Relaxed structures: Fm-3m Pt(100) on P-3m1 Ti2O(01-11)

8 cells of Pt(100) on 4 of Ti2O(01-11), with [01-1] along [1-213]; the film is strained by +3.1% and +0.6% in the plane and −3.0% along its normal. The learned potential PET-MAD placed the film on the substrate, for up to three pairs of terminations. DFT then relaxed up to 6 Å on each side of the interface, with the rest of the substrate held and the rest of the film rigid, and the same atoms of each slab alone.

The interface (O24Pt48Ti48), relaxed in r2SCAN+rVV10:
120
Lattice="-1.4741 5.4488 0 -10.3184 -5.4488 0 0 0 38.4" pbc="T T F"
O -10.315 -4.791 7.59
O -8.841 0.658 7.59
O -5.893 0.658 7.59
O -2.945 0.658 7.59
Ti -8.84 -3.376 7.679
Ti -7.366 2.073 7.679
Ti -4.418 2.073 7.679
Ti -1.47 2.073 7.679
Ti -10.321 -0.86 7.924
Ti -7.373 -0.86 7.924
Ti -4.425 -0.86 7.924
Ti -2.951 4.588 7.924
Ti -10.318 -4.605 9.823
Ti -8.844 0.844 9.823
Ti -5.895 0.844 9.823
Ti -2.947 0.844 9.823
O -10.32 -0.68 9.987
O -7.372 -0.68 9.987
O -4.424 -0.68 9.987
O -1.475 -0.68 9.987
Ti -8.848 -2.188 10.117
Ti -5.9 -2.188 10.117
Ti -4.426 3.261 10.117
Ti -1.478 3.261 10.117
Ti -10.318 -0.322 12.078
Ti -7.37 -0.322 12.078
Ti -4.422 -0.322 12.078
Ti -1.474 -0.322 12.078
O -8.844 -1.86 12.211
O -5.896 -1.86 12.211
O -4.422 3.589 12.211
O -1.474 3.589 12.211
Ti -10.318 -3.404 12.356
Ti -7.37 -3.404 12.356
Ti -5.896 2.044 12.356
Ti -2.948 2.044 12.356
Ti -8.844 -1.512 14.323
Ti -5.896 -1.512 14.323
Ti -2.948 -1.512 14.323
Ti -1.474 3.937 14.323
O -10.314 -3.043 14.494
O -7.366 -3.044 14.49
O -5.889 2.402 14.488
O -2.941 2.404 14.495
Ti -8.838 -4.569 14.587
Ti -7.359 0.877 14.583
Ti -4.406 0.88 14.588
Ti -1.462 0.882 14.592
Ti -7.378 -2.712 16.631
Ti -5.882 2.729 16.639
O -8.837 -4.22 16.727
Ti -10.317 -2.703 16.676
O -7.357 1.216 16.708
O -4.401 1.208 16.726
O -1.463 1.227 16.742
Ti -2.933 2.738 16.678
Ti -5.868 -0.368 16.765
Ti -2.924 -0.363 16.785
Ti -8.834 -0.348 16.766
Ti -1.462 5.107 16.781
O -10.3 -5.369 18.698
O -5.856 -0.011 18.693
O -2.921 0.01 18.708
O -8.816 0.061 18.69
Ti -7.367 1.468 18.918
Ti -4.434 1.414 18.955
Ti -8.876 -3.892 19.115
Ti -1.503 1.482 19.104
Ti -7.334 -1.357 19.157
Ti -10.297 -1.274 19.187
Ti -4.37 -1.452 19.258
Ti -2.915 4.098 19.259
Pt -3.928 2.438 21.075
Pt -1.208 3.023 21.102
Pt -8.755 -1.915 21.159
Pt -6.676 1.733 21.153
Pt -5.996 -1.086 21.343
Pt -0.521 0.331 21.334
Pt -9.486 0.897 21.323
Pt -3.268 -0.347 21.365
Pt -6.967 -2.806 23.246
Pt -10.469 -0.778 23.218
Pt -7.706 -0.059 23.215
Pt -4.963 0.692 23.229
Pt -2.21 1.379 23.24
Pt -2.904 4.036 23.237
Pt -9.756 -3.458 23.265
Pt -4.174 -2.098 23.254
Pt -8.696 -1.752 25.16
Pt -5.94 -1.071 25.155
Pt -3.181 -0.377 25.168
Pt -0.425 0.292 25.17
Pt -9.448 0.964 25.157
Pt -6.678 1.655 25.159
Pt -3.909 2.345 25.169
Pt -1.144 3.028 25.169
Pt -9.716 -3.451 27.049
Pt -6.952 -2.77 27.049
Pt -4.188 -2.089 27.049
Pt -10.453 -0.727 27.049
Pt -7.689 -0.046 27.049
Pt -4.925 0.635 27.049
Pt -2.161 1.316 27.049
Pt -2.898 4.041 27.049
Pt -8.701 -1.748 28.952
Pt -5.937 -1.067 28.952
Pt -3.173 -0.386 28.952
Pt -0.409 0.295 28.952
Pt -9.438 0.976 28.952
Pt -6.674 1.657 28.952
Pt -3.91 2.338 28.952
Pt -1.146 3.019 28.952
Pt -9.714 -3.449 30.807
Pt -6.95 -2.767 30.807
Pt -4.186 -2.086 30.807
Pt -10.451 -0.724 30.807
Pt -7.687 -0.043 30.807
Pt -4.923 0.638 30.807
Pt -2.16 1.319 30.807
Pt -2.897 4.044 30.807

The strained slab of Fm-3m Pt(100) alone (Pt48), relaxed in r2SCAN+rVV10:
48
Lattice="-1.4741 5.4488 0 -10.3184 -5.4488 0 0 0 23.04" pbc="T T F"
Pt -8.673 -1.757 6.826
Pt -5.907 -1.075 6.826
Pt -3.144 -0.394 6.827
Pt -0.382 0.286 6.826
Pt -9.41 0.968 6.826
Pt -6.644 1.649 6.826
Pt -3.881 2.33 6.827
Pt -1.119 3.011 6.826
Pt -9.686 -3.459 8.683
Pt -6.922 -2.778 8.682
Pt -4.158 -2.097 8.684
Pt -10.423 -0.735 8.683
Pt -7.659 -0.054 8.682
Pt -4.895 0.627 8.684
Pt -2.131 1.308 8.684
Pt -2.868 4.032 8.684
Pt -8.672 -1.757 10.573
Pt -5.909 -1.076 10.574
Pt -3.145 -0.395 10.574
Pt -0.381 0.286 10.574
Pt -9.41 0.967 10.573
Pt -6.646 1.648 10.574
Pt -3.882 2.329 10.574
Pt -1.118 3.011 10.574
Pt -9.685 -3.46 12.47
Pt -6.922 -2.779 12.47
Pt -4.158 -2.098 12.47
Pt -10.423 -0.736 12.47
Pt -7.659 -0.055 12.47
Pt -4.895 0.626 12.47
Pt -2.131 1.307 12.47
Pt -2.868 4.032 12.47
Pt -8.67 -1.757 14.372
Pt -5.907 -1.076 14.372
Pt -3.143 -0.395 14.372
Pt -0.379 0.286 14.372
Pt -9.407 0.967 14.372
Pt -6.643 1.648 14.372
Pt -3.88 2.329 14.372
Pt -1.116 3.01 14.372
Pt -9.684 -3.458 16.228
Pt -6.92 -2.776 16.228
Pt -4.156 -2.095 16.228
Pt -10.421 -0.733 16.228
Pt -7.657 -0.052 16.228
Pt -4.893 0.629 16.228
Pt -2.13 1.31 16.228
Pt -2.866 4.035 16.228
